Relaxed crystal structures

LiAlB2O5 (C2/c), relaxed in r2SCAN:
{"group": "C2/c", "cell": {"a": 9.9, "b": 10.071, "c": 9.334, "beta": 120.03}, "sites": [["Li", "4e", 0, 0.1205, 0.25], ["Li", "4e", 0, 0.6635, 0.25], ["Al", "8f", 0.1956, 0.3472, 0.1515], ["B", "8f", 0.0671, 0.1695, 0.5274], ["B", "8f", 0.2316, 0.4923, 0.9056], ["O", "8f", 0.0575, 0.2221, 0.1084], ["O", "8f", 0.1194, 0.2051, 0.686], ["O", "8f", 0.1407, 0.0706, 0.4827], ["O", "8f", 0.1569, 0.4832, 0.242], ["O", "8f", 0.1865, 0.3904, 0.9669]]}

CaBeB2O5 (P21/c), relaxed in r2SCAN:
{"group": "P2_1/n", "cell": {"a": 5.184, "b": 3.728, "c": 17.082, "beta": 97.79}, "sites": [["Ca", "4e", 0.2019, 0.3686, 0.4269], ["Be", "4e", 0.3946, 0.7487, 0.2891], ["B", "4e", 0.8843, 0.7321, 0.2875], ["B", "4e", 0.7002, 1.0175, 0.4046], ["O", "4e", 0.123, 0.5343, 0.283], ["O", "4e", 0.6487, 0.5031, 0.2767], ["O", "4e", 0.4518, 0.9134, 0.3764], ["O", "4e", 0.9087, 0.8945, 0.3673], ["O", "4e", 0.757, 0.2312, 0.4685]]}

ZnBeB2O5 (P21/c), relaxed in r2SCAN:
{"group": "P2_1/n", "cell": {"a": 5.323, "b": 3.699, "c": 16.862, "beta": 97.7}, "sites": [["Zn", "4e", 0.2053, 0.2452, 0.4499], ["Be", "4e", 0.3912, 0.0447, 0.2886], ["B", "4e", 0.8854, 0.0298, 0.2857], ["B", "4e", 0.704, 0.2267, 0.4142], ["O", "4e", 0.1194, 0.8473, 0.2803], ["O", "4e", 0.6508, 0.8115, 0.2763], ["O", "4e", 0.4612, 0.2033, 0.3801], ["O", "4e", 0.9019, 0.1886, 0.37], ["O", "4e", 0.7715, 0.2684, 0.4962]]}

MgBeB2O5 (P21/c), relaxed in r2SCAN:
{"group": "P2_1/n", "cell": {"a": 5.271, "b": 3.743, "c": 16.949, "beta": 96.88}, "sites": [["Mg", "4e", 0.1883, 0.2443, 0.4513], ["Be", "4e", 0.3898, 0.0386, 0.2893], ["B", "4e", 0.8842, 0.0237, 0.2846], ["B", "4e", 0.7013, 0.2188, 0.4122], ["O", "4e", 0.1185, 0.8398, 0.2786], ["O", "4e", 0.6495, 0.805, 0.2765], ["O", "4e", 0.4549, 0.1918, 0.382], ["O", "4e", 0.9005, 0.1814, 0.3673], ["O", "4e", 0.7818, 0.2648, 0.4932]]}

BeSnB2O5 (P21/c), relaxed in r2SCAN:
{"group": "P2_1/n", "cell": {"a": 5.215, "b": 4.139, "c": 18.05, "beta": 96.18}, "sites": [["Sn", "4e", 0.1974, 0.219, 0.4331], ["Be", "4e", 0.3873, 0.808, 0.2831], ["B", "4e", 0.8815, 0.7954, 0.2796], ["B", "4e", 0.6918, 0.9649, 0.401], ["O", "4e", 0.1139, 0.6291, 0.2683], ["O", "4e", 0.6461, 0.5943, 0.2674], ["O", "4e", 0.4449, 0.9098, 0.3716], ["O", "4e", 0.8993, 0.9085, 0.3609], ["O", "4e", 0.7487, 0.0939, 0.4704]]}

ZnBeB2O5 (P21/c), relaxed in r2SCAN:
{"group": "P2_1/c", "cell": {"a": 4.719, "b": 17.417, "c": 4.68, "beta": 112.18}, "sites": [["Zn", "4e", 0.8861, 0.4338, 0.1134], ["Be", "4e", 0.1275, 0.2845, 0.3531], ["B", "4e", 0.6388, 0.2843, 0.8494], ["B", "4e", 0.2556, 0.3979, 0.749], ["O", "4e", 0.9662, 0.2816, 0.9827], ["O", "4e", 0.4999, 0.2681, 0.513], ["O", "4e", 0.0775, 0.3701, 0.4673], ["O", "4e", 0.5441, 0.3659, 0.8962], ["O", "4e", 0.1676, 0.4566, 0.8894]]}

BeSnB2O5 (P21/c), relaxed in r2SCAN:
{"group": "P2_1/c", "cell": {"a": 4.593, "b": 20.096, "c": 4.587, "beta": 110.49}, "sites": [["Sn", "4e", 0.7589, 0.4324, 0.2628], ["Be", "4e", 0.0556, 0.2819, 0.4457], ["B", "4e", 0.5677, 0.2807, 0.9482], ["B", "4e", 0.1509, 0.3732, 0.8722], ["O", "4e", 0.8993, 0.2788, 0.0742], ["O", "4e", 0.432, 0.2687, 0.6081], ["O", "4e", -0.0077, 0.3542, 0.5697], ["O", "4e", 0.4581, 0.3496, 1.0091], ["O", "4e", 0.0526, 0.4223, 1.0138]]}

MgZnB2O5 (P-1), relaxed in r2SCAN:
{"group": "P-1", "cell": {"a": 3.134, "b": 6.136, "c": 9.222, "alpha": 104.07, "beta": 90.37, "gamma": 92.56}, "sites": [["Zn", "2i", 0.7393, 0.2171, 0.3598], ["Mg", "2i", 0.2336, 0.3711, 0.1016], ["B", "2i", 0.6942, 0.6828, 0.3558], ["B", "2i", 0.3323, 0.8797, 0.1679], ["O", "2i", 0.2675, 0.6941, 0.0531], ["O", "2i", 0.2146, 0.0908, 0.1759], ["O", "2i", 0.7445, 0.4797, 0.2577], ["O", "2i", 0.5496, 0.8615, 0.3006], ["O", "2i", 0.7615, 0.723, 0.5048]]}

PbBeB2O5 (P21/c), relaxed in r2SCAN:
{"group": "P2_1/n", "cell": {"a": 5.234, "b": 3.946, "c": 17.981, "beta": 96.87}, "sites": [["Pb", "4e", 0.2085, 0.2631, 0.4304], ["Be", "4e", 0.3906, 0.714, 0.2849], ["B", "4e", 0.8821, 0.7001, 0.2832], ["B", "4e", 0.6941, 0.9471, 0.3973], ["O", "4e", 0.1178, 0.5168, 0.2765], ["O", "4e", 0.648, 0.4822, 0.2727], ["O", "4e", 0.4493, 0.8599, 0.3693], ["O", "4e", 0.9008, 0.8485, 0.3605], ["O", "4e", 0.7433, 0.1291, 0.4618]]}
